Relaxed point defects in Ti3Ru5B2 (P4/mbm)

Each is one defect in a periodic cell, named by the atoms that it adds and removes. Nearby atoms may have rearranged, and its site needn't be the most stable one. Unless it was free, the lattice is the bulk crystal's, which may come from another functional.

One Ti vacancy (B16Ru40Ti23), relaxed in r2SCAN:
79
Lattice="0 9.1857 -5.9993 9.1857 0 -5.9993 0 -9.1857 -5.9993" pbc="T T T"
Ti 7.61 -2.946 -15.002
B 5.797 -1.116 -15.03
Ti 6.239 1.576 -15.002
B 8.07 3.388 -15.03
Ru 5.296 -2.625 -13.513
Ru 7.229 -0.661 -13.495
Ru 4.591 -0.003 -13.508
Ru 8.525 1.957 -13.495
Ru 6.56 3.889 -13.513
Ru 9.182 4.594 -13.508
B 8.055 -5.749 -11.999
Ti 7.555 -3.014 -11.999
Ti 3.088 -1.674 -11.999
B 5.734 -1.135 -11.999
B 3.436 1.131 -11.999
Ti 6.172 1.631 -11.999
B 8.051 3.452 -11.999
Ti 7.511 6.097 -11.999
Ru 8.541 -7.257 -10.557
Ru 0.645 -1.928 -10.557
Ru 1.928 0.645 -10.557
Ru 7.257 8.541 -10.557
Ru 6.565 -5.29 -10.498
Ru 2.62 -3.895 -10.498
Ru 5.296 -2.625 -10.484
Ru 7.229 -0.661 -10.502
Ru 4.591 -0.003 -10.489
Ru 8.525 1.957 -10.502
Ru 3.895 2.62 -10.498
Ru 6.56 3.889 -10.484
Ru 9.182 4.594 -10.489
Ru 5.29 6.565 -10.498
Ti 4.593 -4.593 -8.999
B 1.116 -3.388 -9.031
Ti 7.61 -2.946 -8.995
Ti 2.946 -1.576 -9.003
B 5.797 -1.116 -8.967
Ti 0 0 -9.042
B 3.388 1.116 -9.031
Ti 6.239 1.576 -8.995
Ti 1.576 2.946 -9.003
B 8.07 3.388 -8.967
Ti 4.593 4.593 -8.999
Ru 3.895 -6.565 -7.499
Ru 0.003 -4.594 -7.509
Ru 2.625 -3.889 -7.514
Ru 5.29 -2.62 -7.499
Ru 0.661 -1.957 -7.496
Ru 4.594 0.003 -7.509
Ru 1.957 0.661 -7.496
Ru 3.889 2.625 -7.514
Ru 6.565 3.895 -7.499
Ru 2.62 5.29 -7.499
Ru 1.928 -8.541 -7.441
Ru 7.257 -0.645 -7.441
Ru 8.541 1.928 -7.441
Ru 0.645 7.257 -7.441
Ti 1.674 -6.097 -5.999
Ti 4.593 -4.593 -5.999
B 1.135 -3.452 -5.999
Ti 3.014 -1.631 -5.999
B 5.749 -1.131 -5.999
Ti 0 0 -5.999
B 3.452 1.135 -5.999
Ti 6.097 1.674 -5.999
Ti 1.631 3.014 -5.999
Ti 4.593 4.593 -5.999
B 1.131 5.749 -5.999
Ru 0.003 -4.594 -4.49
Ru 2.625 -3.889 -4.485
Ru 0.661 -1.957 -4.503
Ru 4.594 0.003 -4.49
Ru 1.957 0.661 -4.503
Ru 3.889 2.625 -4.485
B 1.116 -3.388 -2.967
Ti 2.946 -1.576 -2.996
Ti 0 0 -2.957
B 3.388 1.116 -2.967
Ti 1.576 2.946 -2.996
